Relaxed structures from a DFT study of Sn substituting for Al at the Σ5 (310)[001] symmetric tilt grain boundary in θ-CuAl2

They can include metastable forms and reference structures, such as a clean host or a free molecule. Learned potentials proposed many of the starting structures, and made any amorphous part.

A periodic cell (Al111Cu56Sn), relaxed in r2SCAN with the first 28 atoms held:
168
Lattice="9.5995 0 0 -2.3999 9.4891 0 0 0 26.7024" pbc="T T T"
Cu 1.197 1.057 0
Cu 3.603 1.057 0
Cu 5.996 1.057 0
Cu 8.403 1.057 0
Al 0 3.394 0
Al 4.8 3.394 0
Al 2.4 5.23 0
Al 7.2 5.23 0
Al 0 6.384 0
Al 4.8 6.384 0
Al 2.4 8.301 0
Al 7.2 8.301 0
Al 0 8.804 1.514
Al 4.8 8.804 1.514
Al 2.4 2.554 1.641
Al 7.2 2.554 1.641
Cu -1.173 4.744 1.987
Cu 1.174 4.744 1.987
Cu 3.627 4.744 1.987
Cu 5.973 4.744 1.987
Cu -1.173 4.744 24.716
Cu 1.174 4.744 24.716
Cu 3.627 4.744 24.716
Cu 5.973 4.744 24.716
Al 2.4 2.554 25.062
Al 7.2 2.554 25.062
Al 0 8.804 25.188
Al 4.8 8.804 25.188
Al 0.001 0.73 2.242
Al 4.8 0.73 2.242
Al 2.399 6.947 2.272
Al 7.199 6.947 2.272
Al -0.004 3.115 3.514
Al 4.796 3.115 3.515
Al -0.003 6.304 3.612
Al 4.797 6.304 3.612
Cu -1.199 8.563 3.783
Cu 1.192 8.563 3.785
Cu 3.6 8.563 3.784
Cu 5.991 8.564 3.784
Al 2.399 1.306 4.074
Al 7.197 1.307 4.074
Al 2.398 4.494 4.211
Al 7.198 4.495 4.212
Al 2.387 6.934 5.365
Al 7.186 6.937 5.368
Al -0.007 0.595 5.454
Al 4.793 0.593 5.46
Cu 1.193 2.828 5.725
Cu 3.591 2.828 5.729
Cu 5.993 2.83 5.728
Cu 8.391 2.826 5.726
Al -0.015 5.072 5.99
Al 4.785 5.073 5.988
Al -0.013 8.291 6.044
Al 4.786 8.29 6.043
Al 2.385 1.199 7.292
Al 7.181 1.199 7.292
Al 2.381 4.409 7.336
Al 7.187 4.409 7.335
Cu -1.221 6.656 7.597
Cu 1.175 6.653 7.593
Cu 3.579 6.655 7.592
Cu 5.976 6.652 7.598
Al 2.375 8.889 7.88
Al 7.175 8.889 7.869
Al 4.783 2.548 7.958
Al -0.017 2.555 7.96
Al -0.031 4.991 9.118
Al 4.773 4.997 9.113
Al -0.032 8.178 9.244
Al 4.774 8.18 9.244
Cu 1.171 0.925 9.543
Cu 8.374 0.927 9.543
Cu 3.565 0.918 9.563
Cu 5.979 0.918 9.561
Al 2.349 3.189 9.719
Al 7.191 3.188 9.718
Al 2.373 6.352 9.791
Al 7.173 6.371 9.805
Al 4.77 2.624 10.93
Al -0.03 2.548 11.095
Al 2.367 8.707 11.065
Al 7.168 8.739 11.09
Cu 1.194 4.757 11.347
Cu 8.339 4.754 11.345
Cu 3.537 4.762 11.351
Cu 5.999 4.763 11.352
Al -0.036 6.962 11.686
Al 4.772 6.961 11.686
Al 2.318 0.661 11.801
Al 7.221 0.66 11.798
Al -0.035 1.193 13.354
Sn 4.77 1.332 13.354
Al 2.284 3.178 13.357
Al 7.247 3.187 13.358
Al 4.764 4.4 13.354
Al -0.034 4.458 13.354
Al 2.37 6.124 13.351
Al 7.158 6.134 13.351
Cu -1.239 8.44 13.353
Cu 1.166 8.419 13.353
Cu 3.566 8.417 13.354
Cu 5.968 8.443 13.352
Al 2.316 0.66 14.906
Al 7.218 0.658 14.908
Al -0.038 6.962 15.021
Al 4.77 6.961 15.021
Cu 1.192 4.759 15.361
Cu 3.534 4.765 15.355
Cu 5.997 4.764 15.356
Cu 8.336 4.757 15.361
Al -0.032 2.551 15.611
Al 2.363 8.71 15.644
Al 7.165 8.743 15.616
Al 4.768 2.627 15.776
Al 2.369 6.351 16.917
Al 7.17 6.372 16.902
Al 2.344 3.19 16.989
Al 7.188 3.189 16.99
Cu 3.562 0.921 17.144
Cu 5.976 0.919 17.143
Cu 1.168 0.926 17.161
Cu 8.371 0.928 17.163
Al -0.029 8.182 17.463
Al 4.776 8.183 17.463
Al -0.034 4.992 17.589
Al 4.77 4.998 17.595
Al -0.018 2.557 18.744
Al 4.782 2.55 18.746
Al 2.371 8.89 18.826
Al 7.171 8.89 18.837
Cu -1.223 6.658 19.109
Cu 1.173 6.654 19.113
Cu 3.577 6.657 19.114
Cu 5.974 6.654 19.108
Al 2.381 1.2 19.413
Al 7.178 1.2 19.414
Al 2.382 4.411 19.369
Al 7.187 4.411 19.369
Al -0.019 5.072 20.715
Al 4.782 5.073 20.716
Al -0.014 8.292 20.661
Al 4.787 8.291 20.662
Cu 1.192 2.831 20.978
Cu 3.589 2.827 20.974
Cu 5.992 2.832 20.975
Cu 8.389 2.826 20.977
Al -0.005 0.597 21.25
Al 4.795 0.594 21.243
Al 2.385 6.934 21.341
Al 7.184 6.937 21.338
Al 2.398 4.494 22.492
Al 7.197 4.496 22.49
Al 2.393 1.305 22.629
Al 7.192 1.306 22.629
Cu -1.198 8.562 22.919
Cu 1.193 8.565 22.92
Cu 3.601 8.563 22.918
Cu 5.992 8.565 22.921
Al -0.001 6.305 23.089
Al 4.8 6.305 23.089
Al -0.003 3.118 23.188
Al 4.796 3.117 23.187
Al 2.398 6.946 24.431
Al 7.198 6.946 24.432
Al 0.002 0.728 24.46
Al 4.802 0.728 24.46

A periodic cell (Al111Cu56Sn), relaxed in r2SCAN with the first 28 atoms held:
168
Lattice="9.5995 0 0 -2.3999 9.4891 0 0 0 26.7024" pbc="T T T"
Cu 1.197 1.057 0
Cu 3.603 1.057 0
Cu 5.996 1.057 0
Cu 8.403 1.057 0
Al 0 3.394 0
Al 4.8 3.394 0
Al 2.4 5.23 0
Al 7.2 5.23 0
Al 0 6.384 0
Al 4.8 6.384 0
Al 2.4 8.301 0
Al 7.2 8.301 0
Al 0 8.804 1.514
Al 4.8 8.804 1.514
Al 2.4 2.554 1.641
Al 7.2 2.554 1.641
Cu -1.173 4.744 1.987
Cu 1.174 4.744 1.987
Cu 3.627 4.744 1.987
Cu 5.973 4.744 1.987
Cu -1.173 4.744 24.716
Cu 1.174 4.744 24.716
Cu 3.627 4.744 24.716
Cu 5.973 4.744 24.716
Al 2.4 2.554 25.062
Al 7.2 2.554 25.062
Al 0 8.804 25.188
Al 4.8 8.804 25.188
Al 0 0.73 2.241
Al 4.801 0.729 2.241
Al 2.398 6.945 2.269
Al 7.2 6.946 2.271
Al -0.004 3.113 3.512
Al 4.795 3.112 3.51
Al -0.002 6.303 3.61
Al 4.797 6.304 3.611
Cu -1.199 8.561 3.781
Cu 1.192 8.561 3.781
Cu 3.6 8.561 3.78
Cu 5.992 8.562 3.782
Al 2.396 1.303 4.072
Al 7.2 1.305 4.069
Al 2.397 4.49 4.21
Al 7.198 4.493 4.21
Al 4.794 0.593 5.45
Al 2.387 6.931 5.362
Al 7.185 6.933 5.362
Al -0.007 0.592 5.454
Cu 1.192 2.826 5.725
Cu 3.59 2.823 5.723
Cu 5.994 2.826 5.72
Cu 8.391 2.825 5.726
Al -0.015 5.067 5.987
Al 4.784 5.068 5.985
Al -0.014 8.284 6.037
Al 4.787 8.283 6.037
Al 2.373 1.193 7.283
Al 7.193 1.191 7.281
Al 2.381 4.399 7.339
Al 7.186 4.405 7.333
Cu 1.175 6.645 7.588
Cu 3.578 6.647 7.593
Cu 5.977 6.649 7.593
Cu -1.222 6.651 7.587
Al 4.783 2.526 7.94
Al 2.377 8.878 7.857
Al 7.175 8.89 7.87
Al -0.015 2.55 7.964
Al -0.029 4.989 9.117
Al 4.771 4.976 9.086
Al -0.034 8.175 9.222
Al 4.777 8.184 9.227
Cu 3.558 0.894 9.533
Cu 5.988 0.901 9.527
Cu 1.169 0.919 9.559
Cu 8.377 0.927 9.554
Al 2.356 3.173 9.723
Al 7.186 3.177 9.716
Al 2.364 6.384 9.799
Al 7.182 6.381 9.798
Al 4.772 2.512 10.927
Al -0.032 2.541 11.134
Al 7.172 8.743 11.097
Al 2.369 8.75 11.094
Cu 1.203 4.744 11.341
Cu 8.33 4.735 11.34
Cu 3.547 4.787 11.299
Cu 5.988 4.788 11.296
Al -0.029 6.982 11.652
Al 4.769 6.973 11.656
Al 2.365 0.691 11.832
Al 7.18 0.661 11.82
Al -0.034 1.102 13.355
Al 4.789 1.116 13.354
Al 7.495 3.048 13.358
Al 2.047 3.072 13.358
Sn 4.771 3.899 13.354
Al -0.037 4.726 13.354
Al 2.395 6.128 13.351
Al 7.132 6.123 13.351
Cu -1.23 8.416 13.354
Cu 1.165 8.44 13.353
Cu 3.568 8.407 13.354
Cu 5.969 8.394 13.353
Al 2.362 0.688 14.875
Al 7.179 0.659 14.888
Al -0.033 6.981 15.056
Al 4.765 6.972 15.05
Cu 1.2 4.746 15.366
Cu 8.326 4.738 15.367
Cu 3.543 4.79 15.408
Cu 5.984 4.791 15.412
Al -0.034 2.543 15.574
Al 7.167 8.747 15.611
Al 2.366 8.752 15.613
Al 4.768 2.516 15.782
Al 2.36 6.383 16.909
Al 7.178 6.381 16.909
Al 2.35 3.175 16.987
Al 7.18 3.177 16.991
Cu 1.166 0.92 17.146
Cu 3.554 0.895 17.174
Cu 5.984 0.901 17.177
Cu 8.373 0.928 17.154
Al -0.032 8.178 17.486
Al 4.779 8.187 17.48
Al -0.032 4.99 17.59
Al 4.768 4.977 17.621
Al -0.017 2.552 18.74
Al 4.781 2.528 18.765
Al 2.373 8.879 18.85
Al 7.169 8.89 18.837
Cu 1.173 6.646 19.118
Cu 3.577 6.649 19.113
Cu 5.975 6.649 19.113
Cu -1.224 6.653 19.12
Al 2.369 1.193 19.423
Al 7.19 1.191 19.424
Al 2.381 4.402 19.367
Al 7.186 4.406 19.37
Al -0.019 5.068 20.719
Al 4.781 5.068 20.72
Al -0.015 8.285 20.668
Al 4.787 8.284 20.667
Cu 1.191 2.828 20.979
Cu 3.588 2.822 20.981
Cu 5.993 2.827 20.983
Cu 8.389 2.825 20.978
Al -0.006 0.593 21.25
Al 4.796 0.593 21.253
Al 2.386 6.931 21.343
Al 7.182 6.933 21.344
Al 2.397 4.491 22.493
Al 7.197 4.493 22.493
Al 2.392 1.301 22.63
Al 7.194 1.303 22.633
Cu -1.198 8.561 22.921
Cu 1.192 8.562 22.924
Cu 3.601 8.56 22.922
Cu 5.993 8.563 22.924
Al -0.001 6.304 23.093
Al 4.8 6.304 23.09
Al -0.004 3.116 23.191
Al 4.796 3.115 23.192
Al 2.398 6.944 24.434
Al 7.199 6.946 24.434
Al 0.002 0.727 24.461
Al 4.803 0.727 24.461

A slab (Al111Cu56Sn), relaxed in r2SCAN with the first 28 atoms held:
168
Lattice="9.5995 0 0 -2.3999 9.4891 0 0 0 38.23" pbc="T T F"
Cu -1.171 4.779 16.171
Cu 1.175 4.779 16.171
Cu 3.628 4.779 16.171
Cu 5.974 4.779 16.171
Al 2.402 2.585 16.505
Al 7.201 2.585 16.505
Al 0.002 8.845 16.641
Al 4.801 8.845 16.641
Al 0.002 6.408 18.136
Al 4.801 6.408 18.136
Cu 1.198 1.093 18.152
Cu 3.605 1.093 18.152
Cu 5.998 1.093 18.152
Cu 8.405 1.093 18.152
Al 0.002 3.423 18.158
Al 4.801 3.423 18.158
Al 2.402 5.254 18.166
Al 7.201 5.254 18.166
Al 2.402 8.339 18.163
Al 7.201 8.339 18.163
Al 0.002 8.835 19.67
Al 4.801 8.835 19.67
Al 2.402 2.576 19.808
Al 7.201 2.576 19.808
Cu -1.171 4.767 20.154
Cu 1.176 4.767 20.154
Cu 3.628 4.767 20.154
Cu 5.975 4.767 20.154
Al 2.412 0.142 6.516
Al 7.212 0.14 6.517
Al 0.007 6.916 6.589
Al 4.808 6.915 6.59
Cu -1.179 4.748 6.792
Cu 1.201 4.749 6.789
Cu 3.621 4.748 6.792
Cu 6.001 4.749 6.79
Al 2.413 8.763 7.139
Al 7.213 8.763 7.138
Al 0.011 2.617 7.182
Al 4.81 2.617 7.184
Al 2.408 3.214 8.348
Al 7.209 3.214 8.348
Al 2.412 6.342 8.287
Al 7.212 6.343 8.287
Cu 1.214 0.979 8.627
Cu 3.604 0.978 8.628
Cu 6.014 0.978 8.627
Cu 8.404 0.978 8.627
Al 0.016 5.065 9.021
Al 4.816 5.065 9.022
Al 0.011 8.247 8.975
Al 4.811 8.247 8.976
Al 0.004 2.604 10.166
Al 4.804 2.603 10.167
Al 2.411 8.93 10.276
Al 7.21 8.93 10.275
Cu -1.19 6.697 10.546
Cu 1.217 6.698 10.547
Cu 3.61 6.697 10.546
Cu 6.016 6.698 10.547
Al 2.411 4.451 10.759
Al 7.211 4.45 10.758
Al 2.406 1.225 10.88
Al 7.205 1.225 10.88
Al 0.007 5.127 12.142
Al 4.806 5.127 12.143
Al 0.008 8.323 12.115
Al 4.808 8.324 12.114
Cu 1.205 2.885 12.4
Cu 3.602 2.885 12.403
Cu 6.005 2.885 12.4
Cu 8.402 2.885 12.403
Al 0.004 0.637 12.689
Al 4.803 0.638 12.689
Al 2.411 6.974 12.777
Al 7.211 6.974 12.778
Al 2.399 4.54 13.942
Al 7.199 4.539 13.942
Al 2.402 1.351 14.065
Al 7.202 1.351 14.065
Cu -1.194 8.601 14.369
Cu 1.201 8.6 14.368
Cu 3.606 8.601 14.369
Cu 6 8.599 14.368
Al 0.002 6.338 14.539
Al 4.801 6.338 14.54
Al 0.003 3.155 14.628
Al 4.803 3.155 14.627
Al -0.001 0.77 15.908
Al 4.799 0.77 15.908
Al 2.401 6.984 15.893
Al 7.201 6.983 15.893
Al 0.001 0.75 20.406
Al 4.801 0.751 20.407
Al 2.4 6.972 20.433
Al 7.202 6.973 20.436
Al 0.004 3.139 21.679
Al 4.805 3.141 21.681
Al 0.001 6.322 21.79
Al 4.801 6.321 21.79
Cu 3.607 8.581 21.949
Cu -1.193 8.584 21.955
Cu 1.2 8.581 21.954
Cu 6 8.583 21.957
Al 2.403 1.329 22.25
Al 7.205 1.329 22.25
Al 2.401 4.533 22.384
Al 7.202 4.532 22.381
Al 0.005 0.619 23.636
Al 4.807 0.618 23.625
Al 2.409 6.959 23.568
Al 7.21 6.953 23.563
Cu 1.206 2.863 23.899
Cu 3.604 2.865 23.898
Cu 6.008 2.864 23.897
Cu 8.405 2.868 23.896
Al 0.008 5.11 24.184
Al 4.806 5.108 24.181
Al 0.005 8.292 24.215
Al 4.805 8.297 24.212
Al 2.406 1.212 25.427
Al 7.214 1.213 25.424
Al 2.41 4.425 25.548
Al 7.207 4.425 25.545
Cu -1.187 6.672 25.815
Cu 1.209 6.671 25.818
Cu 3.611 6.676 25.814
Cu 6.011 6.676 25.805
Al 2.407 8.913 26.039
Al 0.009 2.611 26.13
Al 4.808 2.606 26.124
Al 7.215 8.916 26.058
Al 4.811 5.018 27.335
Al 0.014 5.018 27.363
Al 4.814 8.241 27.433
Al 0.015 8.225 27.465
Cu 1.222 0.983 27.676
Cu 3.607 0.975 27.656
Cu 6.014 0.978 27.654
Cu 8.404 0.987 27.672
Al 2.409 3.216 27.963
Al 7.208 3.212 27.963
Al 7.212 6.379 28.049
Al 2.405 6.395 28.061
Al 4.808 2.543 29.248
Al 7.212 8.84 29.186
Al 2.416 8.858 29.198
Al 0.009 2.522 29.253
Cu -1.189 4.75 29.622
Cu 1.209 4.753 29.628
Cu 3.622 4.768 29.575
Cu 5.998 4.763 29.569
Al 4.805 7.019 29.832
Al 2.428 0.653 29.937
Al 7.196 0.667 29.929
Al 0.013 6.979 29.893
Al 2.478 3.062 31.078
Al 7.148 3.066 31.082
Al 2.438 6.396 31.073
Al 7.179 6.38 31.074
Cu -1.199 8.519 31.412
Cu 1.227 8.543 31.429
Cu 6.015 8.536 31.404
Cu 3.599 8.56 31.425
Al 0.016 1.187 31.629
Al 4.806 1.268 31.656
Al 0.014 3.856 31.708
Sn 4.816 4.363 32.124

A slab (Al111Cu56Sn), relaxed in r2SCAN with the first 28 atoms held:
168
Lattice="9.5995 0 0 -2.3999 9.4891 0 0 0 38.23" pbc="T T F"
Cu -1.171 4.779 16.171
Cu 1.175 4.779 16.171
Cu 3.628 4.779 16.171
Cu 5.974 4.779 16.171
Al 2.402 2.585 16.505
Al 7.201 2.585 16.505
Al 0.002 8.845 16.641
Al 4.801 8.845 16.641
Al 0.002 6.408 18.136
Al 4.801 6.408 18.136
Cu 1.198 1.093 18.152
Cu 3.605 1.093 18.152
Cu 5.998 1.093 18.152
Cu 8.405 1.093 18.152
Al 0.002 3.423 18.158
Al 4.801 3.423 18.158
Al 2.402 5.254 18.166
Al 7.201 5.254 18.166
Al 2.402 8.339 18.163
Al 7.201 8.339 18.163
Al 0.002 8.835 19.67
Al 4.801 8.835 19.67
Al 2.402 2.576 19.808
Al 7.201 2.576 19.808
Cu -1.171 4.767 20.154
Cu 1.176 4.767 20.154
Cu 3.628 4.767 20.154
Cu 5.975 4.767 20.154
Al 2.411 0.14 6.515
Al 7.211 0.141 6.516
Al 0.006 6.915 6.586
Al 4.808 6.916 6.588
Cu -1.179 4.747 6.792
Cu 1.201 4.749 6.789
Cu 3.621 4.748 6.792
Cu 6.001 4.749 6.79
Al 2.413 8.762 7.137
Al 7.212 8.762 7.137
Al 0.011 2.615 7.18
Al 4.811 2.616 7.181
Al 2.409 3.213 8.347
Al 7.209 3.213 8.348
Al 2.412 6.342 8.287
Al 7.212 6.342 8.287
Cu 1.214 0.978 8.626
Cu 3.604 0.977 8.626
Cu 6.014 0.978 8.626
Cu 8.404 0.978 8.626
Al 0.016 5.065 9.021
Al 4.815 5.065 9.022
Al 0.011 8.245 8.974
Al 4.811 8.247 8.975
Al 0.004 2.602 10.165
Al 4.804 2.602 10.166
Al 2.41 8.931 10.275
Al 7.211 8.93 10.275
Cu -1.19 6.697 10.547
Cu 1.216 6.698 10.547
Cu 3.61 6.697 10.546
Cu 6.016 6.698 10.547
Al 2.411 4.451 10.758
Al 7.212 4.45 10.758
Al 2.407 1.224 10.879
Al 7.205 1.225 10.879
Al 0.007 5.128 12.143
Al 4.806 5.127 12.143
Al 0.008 8.324 12.114
Al 4.807 8.324 12.114
Cu 1.205 2.885 12.399
Cu 3.602 2.886 12.403
Cu 6.005 2.885 12.399
Cu 8.402 2.885 12.403
Al 0.004 0.637 12.688
Al 4.803 0.638 12.688
Al 2.411 6.974 12.777
Al 7.211 6.974 12.778
Al 2.399 4.539 13.943
Al 7.2 4.539 13.942
Al 2.403 1.351 14.065
Al 7.202 1.35 14.064
Cu -1.193 8.602 14.369
Cu 1.2 8.6 14.367
Cu 3.606 8.602 14.369
Cu 6 8.6 14.367
Al 0.002 6.339 14.54
Al 4.802 6.339 14.54
Al 0.002 3.155 14.628
Al 4.803 3.156 14.627
Al -0.001 0.77 15.909
Al 4.799 0.77 15.908
Al 2.401 6.984 15.892
Al 7.202 6.984 15.893
Al 0.002 0.752 20.406
Al 4.8 0.751 20.406
Al 2.398 6.973 20.434
Al 7.204 6.974 20.434
Al 0.005 3.142 21.681
Al 4.804 3.139 21.68
Al 0.003 6.322 21.792
Al 4.801 6.323 21.787
Cu 3.607 8.585 21.949
Cu -1.192 8.586 21.957
Cu 1.201 8.585 21.959
Cu 5.999 8.585 21.951
Al 2.404 1.332 22.247
Al 7.204 1.33 22.249
Al 2.4 4.53 22.385
Al 7.203 4.533 22.383
Al 0.004 0.621 23.631
Al 4.808 0.619 23.635
Al 2.406 6.961 23.562
Al 7.213 6.962 23.559
Cu 1.207 2.861 23.905
Cu 3.603 2.863 23.899
Cu 6.008 2.862 23.894
Cu 8.406 2.866 23.899
Al 0.009 5.114 24.178
Al 4.806 5.108 24.178
Al 0.007 8.303 24.222
Al 4.805 8.315 24.21
Al 7.206 1.224 25.449
Al 2.417 1.219 25.452
Al 2.408 4.434 25.536
Al 7.209 4.434 25.53
Cu -1.183 6.675 25.814
Cu 1.209 6.679 25.823
Cu 3.608 6.695 25.791
Cu 6.013 6.691 25.779
Al 0.011 2.605 26.138
Al 4.81 2.595 26.128
Al 2.404 8.932 26.064
Al 7.22 8.922 26.052
Al 4.81 5.031 27.283
Al 0.017 5.015 27.36
Al 4.82 8.246 27.416
Al 0.013 8.219 27.491
Cu 1.223 0.974 27.69
Cu 3.608 0.987 27.71
Cu 6.014 0.988 27.708
Cu 8.41 0.979 27.685
Al 7.212 3.202 27.947
Al 2.406 3.207 27.951
Al 7.216 6.376 28.034
Al 2.402 6.402 28.055
Al 7.209 8.821 29.19
Al 2.422 8.859 29.212
Al 0.011 2.501 29.275
Al 4.809 2.51 29.356
Cu 3.618 4.764 29.497
Cu 6.001 4.754 29.489
Cu -1.193 4.721 29.616
Cu 1.21 4.732 29.625
Al 4.816 7.001 29.787
Al 0.002 6.923 29.914
Al 2.418 0.679 29.987
Al 7.212 0.71 29.98
Al 2.554 3.188 31.186
Al 7.056 3.202 31.199
Al 2.463 6.295 31.163
Al 7.156 6.291 31.159
Cu -1.202 8.47 31.403
Cu 1.228 8.479 31.398
Cu 3.604 8.509 31.392
Cu 6.013 8.498 31.397
Al 0.029 1.139 31.648
Al 0.01 3.81 31.706
Al 4.811 4.773 31.77
Sn 4.795 1.423 32.055

A slab (Al111Cu56Sn), relaxed in r2SCAN with the first 28 atoms held:
168
Lattice="9.5995 0 0 -2.3999 9.4891 0 0 0 38.23" pbc="T T F"
Cu -1.171 4.779 16.171
Cu 1.175 4.779 16.171
Cu 3.628 4.779 16.171
Cu 5.974 4.779 16.171
Al 2.402 2.585 16.505
Al 7.201 2.585 16.505
Al 0.002 8.845 16.641
Al 4.801 8.845 16.641
Al 0.002 6.408 18.136
Al 4.801 6.408 18.136
Cu 1.198 1.093 18.152
Cu 3.605 1.093 18.152
Cu 5.998 1.093 18.152
Cu 8.405 1.093 18.152
Al 0.002 3.423 18.158
Al 4.801 3.423 18.158
Al 2.402 5.254 18.166
Al 7.201 5.254 18.166
Al 2.402 8.339 18.163
Al 7.201 8.339 18.163
Al 0.002 8.835 19.67
Al 4.801 8.835 19.67
Al 2.402 2.576 19.808
Al 7.201 2.576 19.808
Cu -1.171 4.767 20.154
Cu 1.176 4.767 20.154
Cu 3.628 4.767 20.154
Cu 5.975 4.767 20.154
Sn 4.815 2.222 6.404
Al 2.465 0.186 6.485
Al 7.147 0.228 6.479
Al 0.063 6.923 6.571
Al 4.769 6.959 6.558
Cu 1.212 4.726 6.789
Cu 3.645 4.736 6.771
Cu -1.183 4.766 6.808
Cu 6.002 4.791 6.778
Al 7.201 8.837 7.057
Al -0.003 2.643 7.219
Al 2.418 8.65 7.243
Al 7.219 6.424 8.247
Al 2.494 3.188 8.31
Al 7.111 3.199 8.307
Al 2.422 6.252 8.33
Cu 1.221 0.984 8.604
Cu 3.618 0.969 8.649
Cu 8.391 0.983 8.608
Cu 5.993 0.971 8.656
Al -0.001 5.065 9.023
Al 4.843 5.063 9.015
Al 0.008 8.241 8.969
Al 4.813 8.246 8.966
Al 0.003 2.598 10.159
Al 4.803 2.614 10.172
Al 2.409 8.92 10.298
Al 7.208 8.938 10.257
Cu -1.194 6.696 10.543
Cu 6.024 6.703 10.541
Cu 1.215 6.688 10.559
Cu 3.617 6.694 10.557
Al 2.431 4.441 10.743
Al 7.197 4.441 10.739
Al 2.408 1.231 10.871
Al 7.2 1.23 10.874
Al 0.006 5.13 12.148
Al 4.816 5.121 12.136
Al 0.01 8.326 12.11
Al 4.81 8.325 12.115
Cu 1.209 2.887 12.385
Cu 3.603 2.885 12.417
Cu 6.006 2.885 12.415
Cu 8.401 2.887 12.387
Al 0.003 0.635 12.679
Al 4.805 0.645 12.698
Al 2.412 6.974 12.782
Al 7.212 6.969 12.779
Al 2.399 4.54 13.944
Al 7.201 4.535 13.945
Al 2.398 1.352 14.067
Al 7.207 1.352 14.067
Cu -1.194 8.601 14.366
Cu 1.2 8.602 14.366
Cu 3.607 8.604 14.37
Cu 6.001 8.6 14.369
Al 0.002 6.338 14.542
Al 4.803 6.338 14.535
Al 0.002 3.158 14.62
Al 4.804 3.155 14.635
Al -0.002 0.772 15.906
Al 4.8 0.769 15.911
Al 2.4 6.983 15.89
Al 7.202 6.984 15.891
Al 0.001 0.748 20.406
Al 4.801 0.746 20.406
Al 2.399 6.971 20.434
Al 7.2 6.971 20.434
Al 0.005 3.137 21.675
Al 4.804 3.137 21.675
Al 0.001 6.32 21.791
Al 4.801 6.32 21.79
Cu -1.194 8.58 21.955
Cu 1.198 8.58 21.957
Cu 3.606 8.579 21.953
Cu 5.998 8.58 21.956
Al 2.402 1.326 22.243
Al 7.202 1.326 22.243
Al 2.401 4.53 22.38
Al 7.2 4.529 22.38
Al 0.005 0.616 23.629
Al 4.804 0.617 23.628
Al 2.407 6.954 23.564
Al 7.207 6.955 23.564
Cu 1.206 2.86 23.892
Cu 3.603 2.862 23.891
Cu 6.006 2.859 23.892
Cu 8.403 2.862 23.89
Al 0.005 5.107 24.183
Al 4.804 5.107 24.182
Al 0.003 8.299 24.217
Al 4.802 8.299 24.216
Al 2.408 1.219 25.432
Al 7.208 1.218 25.432
Al 2.406 4.424 25.534
Al 7.205 4.424 25.534
Cu -1.191 6.674 25.812
Cu 1.207 6.674 25.808
Cu 3.609 6.674 25.811
Cu 6.007 6.674 25.807
Al 2.409 8.915 26.048
Al 7.208 8.914 26.049
Al 0.007 2.603 26.122
Al 4.807 2.602 26.121
Al 0.01 5.013 27.337
Al 4.809 5.013 27.337
Al 0.012 8.23 27.449
Al 4.811 8.23 27.449
Cu 1.214 0.978 27.67
Cu 3.606 0.978 27.668
Cu 6.014 0.978 27.67
Cu 8.406 0.978 27.668
Al 2.406 3.211 27.942
Al 7.206 3.211 27.942
Al 2.406 6.377 28.045
Al 7.205 6.377 28.046
Al 0.007 2.527 29.244
Al 4.806 2.527 29.244
Al 2.413 8.837 29.189
Al 7.212 8.837 29.189
Cu -1.188 4.748 29.586
Cu 1.203 4.749 29.586
Cu 3.612 4.749 29.586
Cu 6.002 4.748 29.585
Al 2.41 0.632 29.929
Al 7.209 0.632 29.93
Al 0.006 6.982 29.863
Al 4.806 6.983 29.863
Al 2.407 6.388 31.028
Al 7.206 6.387 31.028
Al 2.411 3.052 31.087
Al 7.21 3.052 31.088
Cu -1.203 8.521 31.417
Cu 1.218 8.52 31.416
Cu 3.597 8.521 31.418
Cu 6.018 8.52 31.417
Al 0.005 1.199 31.63
Al 4.806 1.199 31.629
Al 0.012 3.915 31.702
Al 4.811 3.916 31.701
